Relaxed structures: P4/mmm MnPt(001) on I4/mmm Ba2ZrO4(001)

1 cell of MnPt(001) on 1 of Ba2ZrO4(001), with [1-10] along [010]; the film is strained by +4.7% and +4.7% in the plane and −5.1% along its normal. The learned potential PET-MAD placed the film on the substrate, for up to three pairs of terminations. DFT then relaxed up to 6 Å on each side of the interface, with the rest of the substrate held and the rest of the film rigid, and the same atoms of each slab alone.

The interface (6 Ba, 8 Mn, 12 O, 8 Pt and 3 Zr atoms), relaxed in r2SCAN+rVV10:
37
Lattice="4.1816 0 0 0 4.1816 0 0 0 46.08" pbc="T T F"
O 4.17 0.004 7.106
Ba 2.094 2.093 7.224
Zr 4.179 0.002 9.17
O 4.175 2.093 9.176
O 2.086 4.179 9.173
Ba 2.088 2.091 11.178
O 4.176 0.008 11.32
O 2.091 2.091 13.783
Ba 0 0 13.919
O 2.091 0 15.902
O 0 2.091 15.902
Zr 2.091 2.091 15.902
Ba 0 0 17.884
O 2.091 2.091 18.02
O 0.007 0 20.506
Ba 2.096 2.091 20.622
Zr 0.006 0 22.618
O 2.097 0 22.594
O 0.009 2.091 22.595
Ba 2.098 2.091 24.498
O 4.18 0 24.753
Mn 4.173 0 26.938
Mn 2.058 2.089 27.497
Pt 4.15 2.089 28.932
Pt 2.058 4.18 28.93
Mn 2.06 2.089 30.71
Mn 4.15 4.18 30.69
Pt 4.148 2.089 32.427
Pt 2.058 4.18 32.427
Mn 2.058 2.089 34.158
Mn 4.148 4.18 34.158
Pt 4.148 2.089 35.89
Pt 2.058 4.18 35.89
Mn 2.058 2.089 37.621
Mn 4.148 4.18 37.621
Pt 4.148 2.089 39.352
Pt 2.058 4.18 39.352

The strained slab of P4/mmm MnPt(001) alone (8 Mn and 8 Pt atoms), relaxed in r2SCAN+rVV10:
16
Lattice="4.1816 0 0 0 4.1816 0 0 0 25.6" pbc="T T F"
Mn 0.014 0.002 6.754
Mn 2.105 2.093 6.754
Pt 2.105 0.002 8.428
Pt 0.014 2.093 8.428
Mn 0.014 0.002 10.206
Mn 2.105 2.093 10.206
Pt 2.105 0.002 11.934
Pt 0.014 2.093 11.934
Mn 0.014 0.002 13.666
Mn 2.105 2.093 13.666
Pt 2.105 0.002 15.397
Pt 0.014 2.093 15.397
Mn 0.014 0.002 17.128
Mn 2.105 2.093 17.128
Pt 2.105 0.002 18.859
Pt 0.014 2.093 18.859

The interface (6 Ba, 8 Mn, 12 O, 8 Pt and 3 Zr atoms), relaxed in r2SCAN+rVV10:
37
Lattice="4.1816 0 0 0 4.1816 0 0 0 46.08" pbc="T T F"
O 4.17 0.004 6.765
Ba 2.094 2.093 6.883
Zr 4.179 0.002 8.829
O 4.175 2.093 8.835
O 2.086 4.179 8.832
Ba 2.088 2.091 10.838
O 4.176 0.008 10.979
O 2.091 2.091 13.442
Ba 0 0 13.578
O 2.091 0 15.561
O 0 2.091 15.561
Zr 2.091 2.091 15.561
Ba 0 0 17.543
O 2.091 2.091 17.679
O 0.033 0.002 20.18
Ba 2.096 2.088 20.313
O 0.012 2.09 22.303
Zr 0.009 4.179 22.31
O 2.112 4.179 22.299
Ba 2.052 2.078 24.307
O 0.096 0.013 24.395
Pt 3.862 2.003 27.214
Pt 1.735 4.103 27.198
Mn 1.77 2.012 28.786
Mn 3.825 4.094 28.771
Pt 3.853 2.007 30.593
Pt 1.757 4.1 30.593
Mn 1.76 2.008 32.298
Mn 3.85 4.099 32.298
Pt 3.85 2.008 34.029
Pt 1.76 4.099 34.029
Mn 1.76 2.008 35.761
Mn 3.85 4.099 35.761
Pt 3.85 2.008 37.492
Pt 1.76 4.099 37.492
Mn 1.76 2.008 39.223
Mn 3.85 4.099 39.223

The strained slab of P4/mmm MnPt(001) alone (8 Mn and 8 Pt atoms), relaxed in r2SCAN+rVV10:
16
Lattice="4.1816 0 0 0 4.1816 0 0 0 25.6" pbc="T T F"
Pt 3.868 2.011 6.853
Pt 1.777 4.102 6.853
Mn 1.777 2.011 8.409
Mn 3.868 4.101 8.409
Pt 3.868 2.011 10.227
Pt 1.777 4.102 10.227
Mn 1.777 2.011 11.934
Mn 3.868 4.101 11.934
Pt 3.868 2.011 13.666
Pt 1.777 4.101 13.666
Mn 1.777 2.011 15.397
Mn 3.868 4.101 15.397
Pt 3.868 2.011 17.128
Pt 1.777 4.101 17.128
Mn 1.777 2.011 18.859
Mn 3.868 4.101 18.859
